Relaxed structures: BeSc2P2S

Hydrostatic pressure was applied to BeSc2P2S. The atoms and the lattice relaxed at each pressure.

BeSc2P2S (P-6m2), unstable to distortion according to a learned potential, relaxed in r2SCAN (VASP):
{"group": "P-6m2", "cell": {"a": 3.862, "c": 9.912}, "sites": [["Be", "1f", "2/3", "1/3", 0.5], ["P", "2i", "2/3", "1/3", 0.3008], ["S", "1a", 0, 0, 0], ["Sc", "2h", "1/3", "2/3", 0.1738]]}

BeSc2P2S (P-6m2), unstable to distortion according to a learned potential, relaxed in SCAN (GPAW):
{"group": "P-6m2", "cell": {"a": 3.855, "c": 9.899}, "sites": [["Be", "1f", "2/3", "1/3", 0.5], ["P", "2i", "2/3", "1/3", 0.3001], ["S", "1a", 0, 0, 0], ["Sc", "2h", "1/3", "2/3", 0.1737]]}

BeSc2P2S (P-6m2), at 1.5 GPa, relaxed in r2SCAN (VASP):
{"group": "P-6m2", "cell": {"a": 3.827, "c": 9.882}, "sites": [["Be", "1f", "2/3", "1/3", 0.5], ["P", "2i", "2/3", "1/3", 0.3011], ["S", "1a", 0, 0, 0], ["Sc", "2h", "1/3", "2/3", 0.1731]]}

BeSc2P2S (P-6m2), at 1.5 GPa, relaxed in PBE (Quantum ESPRESSO):
{"group": "P-6m2", "cell": {"a": 3.82, "c": 9.907}, "sites": [["Be", "1f", "2/3", "1/3", 0.5], ["P", "2i", "2/3", "1/3", 0.3007], ["S", "1a", 0, 0, 0], ["Sc", "2h", "1/3", "2/3", 0.1723]]}

BeSc2P2S (P-6m2), at 3 GPa, relaxed in r2SCAN (VASP):
{"group": "P-6m2", "cell": {"a": 3.794, "c": 9.857}, "sites": [["Be", "1f", "2/3", "1/3", 0.5], ["P", "2i", "2/3", "1/3", 0.3015], ["S", "1a", 0, 0, 0], ["Sc", "2h", "1/3", "2/3", 0.1724]]}

BeSc2P2S (P-6m2), at 3 GPa, relaxed in PBE (Quantum ESPRESSO):
{"group": "P-6m2", "cell": {"a": 3.784, "c": 9.884}, "sites": [["Be", "1f", "2/3", "1/3", 0.5], ["P", "2i", "2/3", "1/3", 0.3011], ["S", "1a", 0, 0, 0], ["Sc", "2h", "1/3", "2/3", 0.1716]]}

BeSc2P2S (P-6m2), at 6 GPa, relaxed in r2SCAN (VASP):
{"group": "P-6m2", "cell": {"a": 3.735, "c": 9.813}, "sites": [["Be", "1f", "2/3", "1/3", 0.5], ["P", "2i", "2/3", "1/3", 0.3023], ["S", "1a", 0, 0, 0], ["Sc", "2h", "1/3", "2/3", 0.1712]]}

BeSc2P2S (P-6m2), at 6 GPa, relaxed in PBE (Quantum ESPRESSO):
{"group": "P-6m2", "cell": {"a": 3.72, "c": 9.845}, "sites": [["Be", "1f", "2/3", "1/3", 0.5], ["P", "2i", "2/3", "1/3", 0.302], ["S", "1a", 0, 0, 0], ["Sc", "2h", "1/3", "2/3", 0.1702]]}

BeSc2P2S (P-6m2), at 6 GPa, relaxed in SCAN (GPAW):
{"group": "P-6m2", "cell": {"a": 3.73, "c": 9.799}, "sites": [["Be", "1f", "2/3", "1/3", 0.5], ["P", "2i", "2/3", "1/3", 0.3014], ["S", "1a", 0, 0, 0], ["Sc", "2h", "1/3", "2/3", 0.171]]}
